Relaxed structures: Zn0.1875Cd0.8125Se/Zn0.375Cd0.25Mg0.375Se on ZnTe(001)

Each layer is strained to the substrate's lattice, and an alloy is one quasirandom cell.

Bulk Zn0.375Cd0.25Mg0.375Se, strained in its (001) plane (4 Cd, 6 Mg, 16 Se and 6 Zn atoms), relaxed in r2SCAN+rVV10:
32
Lattice="8.6083 0 0 0 8.6083 0 0 0 11.1229" pbc="T T T"
Zn 4.33 0.033 0.728
Zn 8.585 0.033 0.738
Cd 4.326 4.278 0.757
Zn 8.583 4.274 0.779
Se 2.155 0.108 1.979
Se 6.457 0.06 2.056
Se 2.039 4.194 2.115
Se 6.57 4.236 2.191
Zn 2.135 2.102 3.439
Zn 6.502 2.1 3.446
Cd 2.122 6.503 3.447
Mg 6.484 6.49 3.466
Se 4.315 2.154 4.703
Se 0.009 2.056 4.791
Se 4.355 6.466 4.867
Se 8.557 6.521 4.947
Zn 8.579 0.027 6.214
Mg 4.307 0.051 6.196
Mg 4.346 4.271 6.195
Mg 8.606 4.254 6.201
Se 2.071 0.01 7.503
Se 6.516 0.013 7.585
Se 2.168 4.307 7.565
Se 6.472 4.296 7.659
Mg 6.486 2.127 9.037
Mg 6.486 6.485 9.047
Cd 2.1 2.136 9.072
Cd 2.102 6.488 9.085
Se 4.355 2.043 10.449
Se 4.352 6.571 10.507
Se 8.542 2.162 10.573
Se 8.548 6.451 10.629

A superlattice of the two layers (26 Cd, 7 Mg, 48 Se and 15 Zn atoms), relaxed in r2SCAN:
96
Lattice="8.6083 0 0 0 8.6083 0 0 0 34.5043" pbc="T T T"
Zn 8.602 0.038 0.744
Cd 4.305 4.253 0.73
Cd 8.605 4.262 0.676
Cd 4.303 0.046 0.756
Se 2.022 0.023 2.15
Se 6.581 0.032 2.162
Se 2.127 4.291 2.232
Se 6.478 4.285 2.242
Cd 2.068 6.483 3.719
Cd 6.536 6.484 3.719
Cd 2.065 2.133 3.758
Cd 6.536 2.135 3.772
Se 4.301 6.467 5.146
Se 4.297 2.151 5.177
Se 0.001 2.157 5.423
Se 8.606 6.462 5.39
Cd 4.3 4.317 6.689
Zn 8.605 4.317 6.703
Cd 4.301 8.604 6.686
Zn 8.605 8.606 6.697
Se 2.036 0.002 8.077
Se 6.566 0.002 8.076
Se 2.03 4.308 8.102
Se 6.572 4.308 8.102
Cd 2.082 2.141 9.637
Cd 6.521 2.141 9.638
Cd 2.083 6.472 9.633
Cd 6.521 6.473 9.633
Se 4.301 2.158 11.093
Se 4.301 6.454 11.08
Se 8.607 2.049 11.276
Se 8.607 6.558 11.262
Cd 4.301 4.313 12.638
Zn 0 8.599 12.647
Cd 4.3 8.603 12.631
Cd 0.001 4.311 12.683
Se 2.034 8.59 14.049
Se 6.571 8.586 14.042
Se 2.165 4.322 14.204
Se 6.442 4.325 14.196
Cd 2.105 2.101 15.64
Cd 6.502 2.1 15.622
Cd 2.107 6.508 15.703
Cd 6.504 6.508 15.7
Se 4.311 2.017 17.098
Se 8.599 2.149 17.232
Se 4.307 6.582 17.196
Se 0.001 6.454 17.328
Zn 4.322 0.04 18.542
Zn 8.595 0.038 18.548
Cd 4.318 4.26 18.524
Zn 8.597 4.259 18.572
Se 2.16 0.105 19.807
Se 6.456 0.067 19.844
Se 2.048 4.185 19.922
Se 6.566 4.228 19.959
Zn 6.499 2.105 21.25
Mg 6.484 6.486 21.229
Zn 2.142 2.102 21.258
Cd 2.129 6.491 21.263
Se 4.323 2.145 22.527
Se 0.003 2.068 22.6
Se 4.376 6.453 22.663
Se 8.543 6.52 22.733
Mg 4.332 0.027 24.003
Zn 8.581 0.025 24.008
Mg 4.341 4.27 24.005
Mg 8.589 4.269 24.008
Se 2.084 0.002 25.292
Se 6.528 0.009 25.401
Se 2.158 4.306 25.358
Se 6.466 4.3 25.47
Mg 6.496 2.132 26.843
Cd 2.107 2.13 26.867
Cd 2.11 6.484 26.887
Mg 6.499 6.482 26.864
Se 4.362 2.048 28.25
Se 4.361 6.563 28.313
Se 8.547 2.159 28.373
Se 8.555 6.451 28.437
Zn 4.331 0.034 29.649
Zn 8.583 0.033 29.678
Cd 4.331 4.275 29.703
Zn 8.583 4.27 29.706
Se 2.157 0.109 30.903
Se 6.452 0.061 30.99
Se 2.034 4.193 31.055
Se 6.58 4.237 31.141
Zn 2.119 2.096 32.375
Zn 6.504 2.096 32.397
Cd 2.112 6.508 32.377
Mg 6.492 6.5 32.399
Se 4.301 2.14 33.622
Se 0.011 2.011 33.74
Se 4.351 6.46 33.778
Se 8.559 6.592 33.89
